Relaxed structures: I4/mcm TlInTe2(100) on Cmce P(010)

2 cells of TlInTe2(100) on 8 of P(010), with [011] along [30-1]; the film is strained by +0.2% and −4.6% in the plane and +2.2% along its normal. The learned potential PET-MAD placed the film on the substrate, for up to three pairs of terminations. DFT then relaxed up to 6 Å on each side of the interface, with the rest of the substrate held and the rest of the film rigid, and the same atoms of each slab alone.

The interface (24 In, 160 P, 48 Te and 24 Tl atoms), relaxed in r2SCAN+rVV10:
256
Lattice="-9.8614 -4.4837 0 6.5743 -8.9673 0 0 0 64.8" pbc="T T F"
P -3.295 -13.015 6.585
P -1.651 -11.558 6.591
P -6.582 -8.531 6.585
P -3.295 -8.531 6.585
P -0.008 -8.531 6.585
P 3.279 -8.531 6.585
P -4.939 -7.075 6.591
P -1.651 -7.075 6.591
P 1.636 -7.075 6.591
P 4.923 -7.075 6.591
P -6.582 -4.047 6.585
P -3.295 -4.047 6.585
P -0.008 -4.047 6.585
P -4.939 -2.591 6.591
P -1.651 -2.591 6.591
P 1.636 -2.591 6.591
P -4.938 -10.777 8.681
P -1.651 -10.777 8.681
P 1.636 -10.777 8.681
P -3.296 -9.314 8.677
P -0.009 -9.314 8.677
P 3.278 -9.314 8.677
P -8.225 -6.293 8.681
P -4.938 -6.293 8.681
P -1.651 -6.293 8.681
P 1.636 -6.293 8.681
P -6.583 -4.83 8.677
P -3.296 -4.83 8.677
P -0.009 -4.83 8.677
P 3.278 -4.83 8.677
P -1.651 -1.809 8.681
P -0.009 -0.346 8.677
P -3.287 -11.596 11.897
P 0 -11.596 11.897
P -4.931 -8.58 11.897
P -1.644 -8.58 11.897
P 1.644 -8.58 11.897
P 4.931 -8.58 11.897
P -6.574 -7.112 11.897
P -3.287 -7.112 11.897
P 0 -7.112 11.897
P 3.287 -7.112 11.897
P -8.218 -4.097 11.897
P -4.931 -4.097 11.897
P -1.644 -4.097 11.897
P 1.644 -4.097 11.897
P -3.287 -2.629 11.897
P 0 -2.629 11.897
P -3.287 -10.822 14.008
P 0 -10.822 14.008
P -4.931 -9.354 14.008
P -1.644 -9.354 14.008
P 1.644 -9.354 14.008
P 4.931 -9.354 14.008
P -6.574 -6.339 14.008
P -3.287 -6.339 14.008
P 0 -6.339 14.008
P 3.287 -6.339 14.008
P -8.218 -4.871 14.008
P -4.931 -4.871 14.008
P -1.644 -4.871 14.008
P 1.644 -4.871 14.008
P -3.287 -1.855 14.008
P 0 -1.855 14.008
P -3.287 -13.064 17.227
P -1.644 -11.596 17.227
P -6.574 -8.58 17.227
P -3.287 -8.58 17.227
P 0 -8.58 17.227
P 3.287 -8.58 17.227
P -4.931 -7.112 17.227
P -1.644 -7.112 17.227
P 1.644 -7.112 17.227
P 4.931 -7.112 17.227
P -6.574 -4.097 17.227
P -3.287 -4.097 17.227
P 0 -4.097 17.227
P -4.931 -2.629 17.227
P -1.644 -2.629 17.227
P 1.644 -2.629 17.227
P -4.931 -10.822 19.337
P -1.644 -10.822 19.337
P 1.644 -10.822 19.337
P -3.287 -9.354 19.337
P 0 -9.354 19.337
P 3.287 -9.354 19.337
P -8.218 -6.339 19.337
P -4.931 -6.339 19.337
P -1.644 -6.339 19.337
P 1.644 -6.339 19.337
P -6.574 -4.871 19.337
P -3.287 -4.871 19.337
P 0 -4.871 19.337
P 3.287 -4.871 19.337
P -1.644 -1.855 19.337
P 0 -0.387 19.337
P -3.287 -11.596 22.556
P 0 -11.596 22.556
P -4.931 -8.58 22.556
P -1.644 -8.58 22.556
P 1.644 -8.58 22.556
P 4.931 -8.58 22.556
P -6.574 -7.112 22.556
P -3.287 -7.112 22.556
P 0 -7.112 22.556
P 3.287 -7.112 22.556
P -8.218 -4.097 22.556
P -4.931 -4.097 22.556
P -1.644 -4.097 22.556
P 1.644 -4.097 22.556
P -3.287 -2.629 22.556
P 0 -2.629 22.556
P -3.287 -10.822 24.667
P 0 -10.822 24.667
P -4.931 -9.354 24.667
P -1.644 -9.354 24.667
P 1.644 -9.354 24.667
P 4.931 -9.354 24.667
P -6.574 -6.339 24.667
P -3.287 -6.339 24.667
P 0 -6.339 24.667
P 3.287 -6.339 24.667
P -8.218 -4.871 24.667
P -4.931 -4.871 24.667
P -1.644 -4.871 24.667
P 1.644 -4.871 24.667
P -3.287 -1.855 24.667
P 0 -1.855 24.667
P 0.004 -4.188 27.85
P -4.936 -2.71 27.846
P -3.289 -13.162 27.861
P -1.646 -11.69 27.854
P -6.579 -8.664 27.861
P -3.294 -8.674 27.896
P 0.002 -8.672 27.878
P 3.288 -8.668 27.872
P -4.934 -7.195 27.872
P -1.647 -7.2 27.858
P 1.642 -7.194 27.885
P 4.937 -7.196 27.889
P -6.577 -4.194 27.894
P -3.292 -4.186 27.896
P -1.647 -2.719 27.892
P 1.644 -2.704 27.876
P -4.93 -10.912 30.01
P -1.643 -10.91 29.97
P 1.637 -10.919 29.963
P -3.286 -9.445 30.016
P -0.004 -9.436 29.995
P 3.284 -9.444 29.98
P -8.227 -6.431 30.006
P -4.938 -6.436 29.993
P -1.642 -6.432 29.97
P 1.642 -6.423 30.002
P -6.578 -4.959 30.022
P -3.292 -4.968 30.007
P 3.29 -4.959 29.978
P -0.004 -4.943 29.969
P -1.643 -1.94 30.006
P -0.004 -0.469 29.982
Te -2.126 -12.556 33.26
Te 1.795 -9.973 33.31
Te -6.427 -7.718 33.263
Te -0.496 -5.811 33.306
In -0.199 -11.255 34.8
In 0.652 -7.89 34.771
In -7.559 -5.65 34.759
In 1.482 -4.517 34.797
Tl -4.311 -10.086 34.898
Tl -2.664 -3.36 34.926
Tl 4.831 -8.99 34.982
Tl -3.454 -6.735 34.986
Te -1.268 -9.176 36.404
Te 2.564 -6.595 36.399
Te -5.665 -4.348 36.409
Te 0.393 -2.453 36.406
Te -3.196 -12.214 37.598
Te 2.866 -10.29 37.596
Te -5.353 -8.051 37.597
Te -1.555 -5.491 37.597
In -4.278 -10.133 39.134
In -2.634 -3.408 39.134
Tl -0.167 -11.248 39.205
In 4.765 -9.014 39.226
Tl 0.654 -7.885 39.157
In -3.452 -6.772 39.226
Tl -7.564 -5.643 39.157
Tl 1.476 -4.522 39.205
Te -2.371 -8.867 40.768
Te 3.68 -6.917 40.766
Te -4.538 -4.675 40.766
Te -0.727 -2.142 40.768
Te -2.071 -12.52 41.954
Te 1.741 -9.988 41.957
Te -6.477 -7.746 41.957
Te -0.427 -5.794 41.954
Tl -4.277 -10.127 43.521
In 0.653 -7.891 43.497
In -7.565 -5.65 43.497
Tl -2.633 -3.401 43.521
In -0.165 -11.256 43.589
Tl 4.763 -9.006 43.569
Tl -3.454 -6.764 43.569
In 1.478 -4.53 43.589
Te -1.251 -9.159 45.129
Te 2.56 -6.625 45.132
Te -5.658 -4.383 45.132
Te 0.392 -2.433 45.129
Te -3.19 -12.23 46.32
Te 2.86 -10.278 46.318
Te -5.358 -8.036 46.318
Te -1.546 -5.504 46.32
Tl -0.167 -11.248 47.932
In -4.278 -10.133 47.86
Tl 0.654 -7.885 47.884
Tl -7.564 -5.643 47.884
Tl 1.476 -4.522 47.932
In -2.634 -3.408 47.86
In 4.765 -9.014 47.953
In -3.452 -6.772 47.953
Te -2.371 -8.867 49.495
Te 3.68 -6.917 49.493
Te -4.538 -4.675 49.493
Te -0.727 -2.142 49.495
Te -2.071 -12.52 50.681
Te 1.741 -9.988 50.683
Te -6.477 -7.746 50.683
Te -0.427 -5.794 50.681
Tl -4.277 -10.127 52.248
In 0.653 -7.891 52.224
In -7.565 -5.65 52.224
Tl -2.633 -3.401 52.248
In -0.165 -11.256 52.316
Tl 4.763 -9.006 52.295
Tl -3.454 -6.764 52.295
In 1.478 -4.53 52.316
Te -1.265 -9.168 53.844
Te 2.577 -6.619 53.845
Te -5.641 -4.377 53.845
Te 0.378 -2.442 53.844
Te -3.217 -12.207 55.092
Te 2.871 -10.301 55.08
Te -5.347 -8.059 55.08
Te -1.573 -5.481 55.092
Tl -0.167 -11.242 56.444
Tl 0.651 -7.878 56.42
Tl -7.567 -5.636 56.42
Tl 1.477 -4.516 56.444
In -4.284 -10.13 56.702
In -2.64 -3.405 56.702
In 4.752 -9.011 56.77
In -3.466 -6.769 56.77
Te -2.324 -8.858 58.223
Te 3.614 -6.917 58.219
Te -4.604 -4.675 58.219
Te -0.681 -2.133 58.223

The strained slab of I4/mcm TlInTe2(100) alone (24 In, 48 Te and 24 Tl atoms), relaxed in r2SCAN+rVV10:
96
Lattice="-9.8614 -4.4837 0 6.5743 -8.9673 0 0 0 38.4" pbc="T T F"
Te -2.118 -12.583 6.69
Te 1.771 -10.024 6.71
Te -6.447 -7.784 6.707
Te -0.475 -5.855 6.692
In -0.218 -11.265 8.239
In 0.679 -7.921 8.174
In -7.535 -5.683 8.172
In 1.426 -4.537 8.238
Tl -4.419 -9.968 8.485
Tl 4.946 -8.927 8.498
Tl -3.275 -6.687 8.503
Tl -2.774 -3.24 8.484
Te -1.242 -9.177 9.849
Te 0.404 -2.448 9.848
Te 2.528 -6.6 9.856
Te -5.689 -4.36 9.859
Te -3.172 -12.232 11.105
Te 2.839 -10.292 11.094
Te -5.378 -8.052 11.093
Te -1.528 -5.506 11.104
In -4.282 -10.139 12.62
Tl 0.649 -7.891 12.644
Tl -7.568 -5.649 12.644
In -2.639 -3.413 12.62
Tl -0.171 -11.253 12.692
In 4.761 -9.02 12.713
In -3.457 -6.778 12.713
Tl 1.472 -4.528 12.692
Te -2.375 -8.873 14.255
Te 3.675 -6.923 14.253
Te -4.542 -4.681 14.253
Te -0.731 -2.147 14.255
Te -2.075 -12.525 15.441
Te 1.737 -9.993 15.443
Te -6.481 -7.752 15.443
Te -0.431 -5.8 15.441
Tl -4.281 -10.133 17.008
In 0.648 -7.897 16.984
In -7.569 -5.655 16.984
Tl -2.638 -3.407 17.008
In -0.17 -11.262 17.076
Tl 4.759 -9.012 17.056
Tl -3.458 -6.77 17.056
In 1.474 -4.536 17.076
Te -1.255 -9.165 18.616
Te 2.556 -6.631 18.618
Te -5.662 -4.389 18.618
Te 0.388 -2.439 18.616
Te -3.194 -12.235 19.807
Te 2.856 -10.284 19.804
Te -5.362 -8.042 19.804
Te -1.551 -5.51 19.807
In -4.282 -10.139 21.347
In -2.639 -3.413 21.347
Tl -0.171 -11.253 21.419
In 4.761 -9.02 21.439
Tl 0.649 -7.891 21.371
In -3.457 -6.778 21.439
Tl -7.568 -5.649 21.371
Tl 1.472 -4.528 21.419
Te -2.375 -8.873 22.982
Te 3.675 -6.923 22.98
Te -4.542 -4.681 22.98
Te -0.731 -2.147 22.982
Te -2.075 -12.525 24.168
Te 1.737 -9.993 24.17
Te -6.481 -7.752 24.17
Te -0.431 -5.8 24.168
Tl -4.281 -10.133 25.735
In 0.648 -7.897 25.711
In -7.569 -5.655 25.711
Tl -2.638 -3.407 25.735
In -0.17 -11.262 25.803
Tl 4.759 -9.012 25.782
Tl -3.458 -6.77 25.782
In 1.474 -4.536 25.803
Te -1.27 -9.174 27.331
Te 2.573 -6.625 27.332
Te -5.645 -4.383 27.332
Te 0.374 -2.448 27.331
Te -3.221 -12.213 28.579
Te 2.866 -10.306 28.567
Te -5.351 -8.065 28.567
Te -1.578 -5.487 28.579
Tl -0.171 -11.247 29.931
Tl 0.647 -7.884 29.907
Tl -7.571 -5.642 29.907
Tl 1.473 -4.522 29.931
In -4.288 -10.136 30.188
In -2.644 -3.41 30.188
In 4.747 -9.017 30.257
In -3.47 -6.775 30.257
Te -2.329 -8.864 31.71
Te 3.61 -6.923 31.705
Te -4.608 -4.681 31.705
Te -0.685 -2.138 31.71
